Relaxed structures from a DFT study of gaseous VF4; name: vanadium tetrafluoride

They can include metastable forms and fragments. An ion may have rearranged or come apart. Learned potentials proposed many of the starting structures.

The cation of VF4 (4 F and 1 V atoms, charge +1, singlet), relaxed in ωB97X-D3(BJ):
5
pbc="F F F"
V 0.001 0 0
F 0.297 -1.307 -0.951
F 0.766 1.316 -0.619
F 0.553 -0.29 1.521
F -1.617 0.282 0.049

The anion of VF4 (4 F and 1 V atoms, charge -1, triplet), relaxed in ωB97X-D3(BJ):
5
pbc="F F F"
V 0 0.001 0
F 0.747 -1.401 -0.925
F 0.979 1.526 -0.303
F 0.002 -0.382 1.796
F -1.728 0.256 -0.568
